Relaxed structures: Fm-3m CaS(100) on P-4m2 AlInP2(001) [zincblende (100)]

2 cells of CaS(100) on 2 of AlInP2(001), with [010] along [110]; the film is strained by −0.5% and −0.5% in the plane and +0.4% along its normal. The learned potential PET-MAD placed the film on the substrate, for up to three pairs of terminations. DFT then relaxed up to 6 Å on each side of the interface, with the rest of the substrate held and the rest of the film rigid, and the same atoms of each slab alone.

The interface (8 Al, 14 Ca, 8 In, 16 P and 14 S atoms), relaxed in r2SCAN+rVV10:
60
Lattice="3.9996 3.9996 0 -3.9996 3.9996 0 0 0 53.76" pbc="T T F"
In -0.004 0.006 6.816
P -0.002 2.36 7.118
P -0.002 5.654 7.118
Al 1.999 2.001 8.479
Al 1.997 5.999 8.477
P -2.015 4.001 9.797
P 2.019 3.999 9.798
In 0 0 11.342
In 0 4 11.342
P 0 2 12.891
P 0 5.999 12.891
Al -2 2 14.186
Al 2 2 14.186
P -2 4 15.48
P 2 4 15.48
In 0 0 17.03
In 0 4 17.03
P 0 2 18.579
P 0 5.999 18.579
Al -2 2 19.874
Al 2 2 19.874
P -2 4 21.168
P 2 4 21.168
In 0 0.007 22.73
In 0 4.003 22.702
P 0.001 2.028 24.267
P 0.001 5.985 24.262
Al -2.003 2.008 25.571
Al 2.004 2.008 25.571
P -2.328 4.011 26.898
P 2.328 4.011 26.897
In 0.001 3.996 27.534
S 0.002 2.202 29.833
S 0.002 5.901 29.827
Ca -2.163 4.057 29.877
Ca 2.167 4.057 29.876
Ca 0.003 2.115 32.688
S -2.042 4.068 32.698
S 2.048 4.068 32.697
Ca 0.003 6.022 32.683
S 0.003 2.07 35.532
Ca -1.997 4.07 35.532
Ca 2.003 4.07 35.532
S 0.003 6.07 35.532
Ca 0.003 2.07 38.386
S -1.997 4.07 38.386
S 2.003 4.07 38.386
Ca 0.003 6.07 38.386
S 0.003 2.07 41.24
Ca -1.997 4.07 41.24
Ca 2.003 4.07 41.24
S 0.003 6.07 41.24
Ca 0.005 2.069 44.101
S -1.996 4.069 44.066
S 2.003 4.069 44.066
Ca 0.005 6.069 44.101
S 0.006 2.068 46.946
Ca -1.993 4.067 46.865
Ca 2.006 4.067 46.865
S 0.006 6.068 46.946

The strained slab of Fm-3m CaS(100) alone (14 Ca and 14 S atoms), relaxed in r2SCAN+rVV10:
28
Lattice="3.9996 3.9996 0 -3.9996 3.9996 0 0 0 30.24" pbc="T T F"
S 0.006 2.089 6.557
S 0.006 6.088 6.557
Ca -1.993 4.088 6.65
Ca 2.007 4.088 6.65
Ca 0.006 2.09 9.411
S -1.994 4.089 9.433
S 2.006 4.09 9.433
Ca 0.006 6.089 9.411
S 0.006 2.091 12.265
Ca -1.994 4.091 12.265
Ca 2.006 4.091 12.265
S 0.006 6.091 12.265
Ca 0.006 2.091 15.12
S -1.994 4.091 15.12
S 2.006 4.091 15.12
Ca 0.006 6.091 15.12
S 0.006 2.091 17.974
Ca -1.994 4.091 17.974
Ca 2.006 4.091 17.974
S 0.006 6.091 17.974
Ca 0.007 2.09 20.835
S -1.994 4.09 20.8
S 2.006 4.09 20.8
Ca 0.007 6.09 20.835
Ca -1.991 4.088 23.599
Ca 2.009 4.088 23.599
S 0.009 2.089 23.68
S 0.009 6.089 23.68
